Relaxed structures: ZnS0.25Se0.4375Te0.3125/MgS0.875Te0.125 on ZnSe(001)

Each layer is strained to the substrate's lattice, and an alloy is one quasirandom cell.

Bulk ZnS0.25Se0.4375Te0.3125, strained in its (001) plane (4 S, 7 Se, 5 Te and 16 Zn atoms), relaxed in r2SCAN+rVV10:
32
Lattice="7.9861 0 0 0 7.9861 0 0 0 11.5846" pbc="T T T"
Zn 0.006 0.067 0.706
Zn 0.039 3.919 0.731
Zn 3.99 0.145 0.825
Zn 3.927 3.85 0.842
S 1.946 3.956 2.147
Se 6.02 3.968 2.142
Se 1.955 0.014 2.163
Se 6.033 0.027 2.159
Zn 1.849 2.042 3.519
Zn 1.977 5.919 3.503
Zn 6.008 5.981 3.538
Zn 6.138 2.008 3.562
Se 3.995 6.01 4.946
S 0.002 1.986 4.956
Te 3.991 1.992 4.978
Se 0.001 5.993 4.975
Zn 0.005 3.904 6.286
Zn 7.916 0.086 6.352
Zn 3.998 4.104 6.442
Zn 4.081 7.9 6.521
Te 1.955 0.032 7.978
Se 6.042 0.055 7.979
Te 1.957 3.948 7.987
Te 6.04 3.959 7.983
Zn 6.101 6.084 9.418
Zn 1.859 5.987 9.519
Zn 5.99 1.936 9.63
Zn 2.021 1.981 9.695
S 0.002 1.99 10.951
S 4.007 1.992 10.98
Te 4 5.993 10.951
Se 7.954 5.991 10.988

A superlattice of the two layers (24 Mg, 27 S, 12 Se, 9 Te and 24 Zn atoms), relaxed in r2SCAN:
96
Lattice="7.9861 0 0 0 7.9861 0 0 0 35.0039" pbc="T T T"
Zn 3.94 0.006 0.733
Zn 0.086 4.032 0.723
Zn 0.05 7.946 0.698
Zn 3.909 3.987 0.761
S 1.974 4.006 2.144
Se 6.011 4.017 2.068
Se 6.008 7.967 2.073
Se 1.973 7.96 2.171
Zn 1.864 2.047 3.48
Zn 6.124 2.005 3.452
Zn 1.981 5.92 3.545
Zn 5.996 5.986 3.532
Te 4.009 1.985 4.943
S 7.97 1.978 4.892
Se 4.003 6.002 4.97
Se 7.97 5.985 4.98
Zn 7.911 0.091 6.344
Zn 7.982 3.877 6.272
Zn 4.007 4.078 6.446
Zn 4.081 7.906 6.523
Te 1.951 0.029 7.986
Se 6.042 0.049 7.987
Te 1.954 3.932 7.986
Te 6.045 3.949 7.991
Zn 6.101 6.076 9.438
Zn 1.865 5.973 9.533
Zn 5.989 1.93 9.641
Zn 2.017 1.974 9.721
S 4.014 1.989 11.005
S 7.978 1.989 10.983
Te 4.006 5.982 10.985
Se 7.953 5.982 11.014
Zn 7.968 0.062 12.327
Zn 4.018 0.145 12.444
Zn 0.033 3.915 12.368
Zn 3.95 3.837 12.478
Se 1.957 0.03 13.751
Se 6.036 0.03 13.828
S 1.952 3.948 13.767
Se 6.03 3.945 13.821
Zn 1.98 5.942 15.083
Zn 1.846 2.029 15.151
Zn 5.995 5.973 15.213
Zn 6.163 1.994 15.289
Se 0.042 6.016 16.602
Se 3.944 6.028 16.573
S 0.058 1.959 16.668
Te 3.959 1.967 16.656
Mg 0.179 3.947 18.065
Mg 0.017 0.033 18.227
Mg 3.805 4.129 18.236
Mg 3.988 7.86 18.383
Te 6.029 4.025 19.729
S 6.027 7.968 19.744
S 1.947 4.018 19.771
S 1.965 7.959 19.756
Mg 2.01 1.99 21.168
Mg 1.961 5.997 21.235
Mg 5.971 1.848 21.312
Mg 6.01 6.153 21.379
S 0.033 1.978 22.629
S 3.956 1.977 22.684
S 3.955 6.017 22.707
S 0.03 6.018 22.751
Mg 3.973 0.012 24.147
Mg 0.018 0.058 24.109
Mg 0 3.948 24.074
Mg 3.988 3.989 24.112
S 1.973 0.05 25.531
S 6.012 0.055 25.523
S 1.971 3.949 25.53
S 6.011 3.952 25.522
Mg 1.843 6.007 26.851
Mg 6.149 5.997 26.866
Mg 1.993 1.979 27.024
Mg 5.993 2.003 27.047
S 3.976 1.948 28.47
S 0.017 1.966 28.474
S 0.015 6.043 28.454
Te 3.985 6.04 28.477
Mg 0.152 4.01 29.816
Mg 7.976 0.01 30.003
Mg 3.826 3.822 29.986
Mg 4.015 0.173 30.173
S 1.963 0.039 31.5
S 1.945 3.97 31.49
Te 6.028 3.974 31.514
S 6.031 0.031 31.564
Mg 2.012 5.997 32.899
Mg 1.956 2.005 32.962
Mg 5.973 6.133 33.127
Mg 6.012 1.861 33.18
S 0.067 5.994 34.397
S 0.062 1.992 34.499
S 3.923 1.994 34.455
S 3.924 5.997 34.452
